Relaxed structures: Pm-3n V3Sn(110) on Fd-3m C(110)

1 cell of V3Sn(110) on 4 of C(110), with [001] along [1-10]; the film is strained by +2.1% and +2.1% in the plane and −2.2% along its normal. The learned potential PET-MAD placed the film on the substrate, for up to three pairs of terminations. DFT then relaxed up to 6 Å on each side of the interface, with the rest of the substrate held and the rest of the film rigid, and the same atoms of each slab alone.

The strained slab of Pm-3n V3Sn(110) alone (8 Sn and 24 V atoms), relaxed in r2SCAN+rVV10:
32
Lattice="5.0329 0 0 0 7.1176 0 0 0 25.92" pbc="T T F"
V 1.272 1.063 6.632
V 3.782 2.739 6.62
V 0.168 5.77 7.501
V 2.375 5.773 7.502
V 3.786 1.301 7.98
V 1.27 3.029 8.03
Sn 3.786 3.942 9.059
Sn 1.268 0.524 9.204
V 1.269 4.912 9.798
V 3.784 6.61 9.841
V 2.548 2.271 10.84
V 5.024 2.272 10.84
V 3.786 4.922 11.62
V 1.271 6.684 11.705
Sn 3.788 0.47 12.444
Sn 1.27 4.028 12.443
V 1.272 1.374 13.248
V 3.786 3.124 13.251
V 0.012 5.806 14.146
V 2.528 5.808 14.147
V 3.784 1.386 15.055
V 1.266 3.117 15.053
Sn 1.268 0.464 15.811
Sn 3.783 4.035 15.816
V 1.265 4.993 16.711
V 3.785 6.625 16.717
V 0.011 2.247 17.469
V 2.528 2.246 17.468
V 3.788 4.923 18.383
V 1.267 6.699 18.377
Sn 3.786 0.485 19.268
Sn 1.271 4.014 19.263

The interface (88 C, 8 H, 8 Sn and 24 V atoms), relaxed in r2SCAN+rVV10:
128
Lattice="5.0329 0 0 0 7.1176 0 0 0 43.2" pbc="T T F"
H 2.515 1.197 7.551
H 5.032 1.197 7.551
H 1.258 3.25 7.551
H 3.774 3.25 7.551
H 2.515 4.755 7.551
H 5.032 4.755 7.551
H 1.258 6.809 7.551
H 3.774 6.809 7.551
C 0 1.797 8.462
C 2.516 1.797 8.462
C 1.258 2.65 8.463
C 3.775 2.65 8.463
C 0 5.356 8.462
C 2.516 5.356 8.462
C 1.258 6.209 8.463
C 3.775 6.209 8.463
C 1.258 0.003 9.691
C 3.774 0.003 9.691
C 0 0.886 9.691
C 2.516 0.886 9.691
C 1.258 3.561 9.691
C 3.774 3.561 9.691
C 0 4.444 9.691
C 2.516 4.444 9.691
C 0 1.778 10.947
C 2.517 1.778 10.947
C 1.258 2.669 10.947
C 3.774 2.669 10.947
C 0 5.337 10.947
C 2.517 5.337 10.947
C 1.258 6.228 10.947
C 3.774 6.228 10.947
C 1.258 0 12.201
C 3.775 0 12.201
C 0 0.89 12.201
C 2.517 0.89 12.201
C 1.258 3.559 12.201
C 3.775 3.559 12.201
C 0 4.449 12.201
C 2.517 4.449 12.201
C 0 1.779 13.459
C 2.517 1.779 13.459
C 1.258 2.669 13.459
C 3.775 2.669 13.459
C 0 5.338 13.459
C 2.517 5.338 13.459
C 1.258 6.228 13.459
C 3.775 6.228 13.459
C 1.258 0 14.718
C 3.775 0 14.718
C 0 0.89 14.718
C 2.517 0.89 14.718
C 1.258 3.559 14.718
C 3.775 3.559 14.718
C 0 4.449 14.718
C 2.517 4.449 14.718
C 0 1.779 15.976
C 2.517 1.779 15.976
C 1.258 2.669 15.976
C 3.775 2.669 15.976
C 0 5.338 15.976
C 2.517 5.338 15.976
C 1.258 6.228 15.976
C 3.775 6.228 15.976
C 1.258 0 17.234
C 3.775 0 17.234
C 0 0.89 17.234
C 2.517 0.89 17.234
C 1.258 3.559 17.234
C 3.775 3.559 17.234
C 0 4.449 17.234
C 2.517 4.449 17.234
C 2.515 1.79 18.491
C 5.032 1.785 18.499
C 1.256 2.673 18.497
C 3.775 2.673 18.498
C 0.001 5.33 18.496
C 2.515 5.337 18.493
C 1.255 6.224 18.481
C 3.778 6.222 18.48
C 1.254 0.017 19.721
C 3.776 0.013 19.721
C 2.517 0.876 19.732
C 5.03 0.876 19.756
C 1.263 3.564 19.79
C 3.768 3.563 19.79
C 2.516 4.436 19.773
C 5.032 4.425 19.795
C 2.513 5.406 20.948
C 1.244 6.231 20.92
C 3.784 6.228 20.92
C 2.514 1.73 21.001
C 5.031 1.812 20.977
C 1.262 2.615 20.97
C 3.768 2.613 20.969
C 5.032 5.395 20.958
V 2.515 6.942 22.435
V 5.031 6.342 22.723
V 1.15 1.911 22.84
V 3.879 1.914 22.84
Sn 2.512 4.293 23.002
V 5.029 0.615 24.741
V 2.512 6.361 24.722
Sn 5.029 5.13 25.31
Sn 2.514 1.804 25.382
V 5.03 2.519 26.189
V 2.512 4.417 26.231
V 1.223 7.036 27.097
V 3.801 7.036 27.096
V 2.512 2.631 27.98
V 5.029 4.376 27.978
Sn 5.028 1.723 28.785
Sn 2.513 5.284 28.787
V 2.512 0.82 29.594
V 5.03 6.187 29.591
V 1.245 3.52 30.411
V 3.786 3.52 30.41
V 5.028 0.788 31.403
V 2.513 6.19 31.43
Sn 2.512 1.786 32.086
Sn 5.029 5.239 32.135
V 5.026 2.662 33.102
V 2.513 4.318 33.209
V 1.308 7.069 33.731
V 3.728 7.077 33.733
V 0.005 4.194 34.612
V 2.525 2.412 34.674
Sn 0.01 1.577 35.655

The strained slab of Pm-3n V3Sn(110) alone (8 Sn and 24 V atoms), relaxed in r2SCAN+rVV10:
32
Lattice="5.0329 0 0 0 7.1176 0 0 0 26.88" pbc="T T F"
Sn 2.874 5.143 6.594
V 0.378 5.902 7.533
V 3.049 0.737 7.556
V 1.29 3.583 8.442
V 3.92 3.456 8.51
V 4.961 0.789 9.009
V 2.528 6.227 9.123
Sn 2.475 1.687 10.054
Sn 0.029 5.357 10.117
V 5.004 2.649 10.805
V 2.566 4.362 10.814
V 1.263 7.098 11.827
V 3.773 7.077 11.786
V 2.514 2.65 12.636
V 5.031 4.395 12.634
Sn 5.03 1.742 13.441
Sn 2.515 5.303 13.442
V 2.514 0.839 14.249
V 5.032 6.206 14.246
V 1.247 3.538 15.066
V 3.788 3.538 15.066
V 5.03 0.807 16.058
V 2.515 6.209 16.085
Sn 2.514 1.805 16.741
Sn 5.031 5.258 16.791
V 5.028 2.681 17.758
V 2.515 4.337 17.864
V 1.31 7.088 18.387
V 3.73 7.095 18.388
V 2.527 2.431 19.329
V 0.007 4.213 19.267
Sn 0.012 1.595 20.311
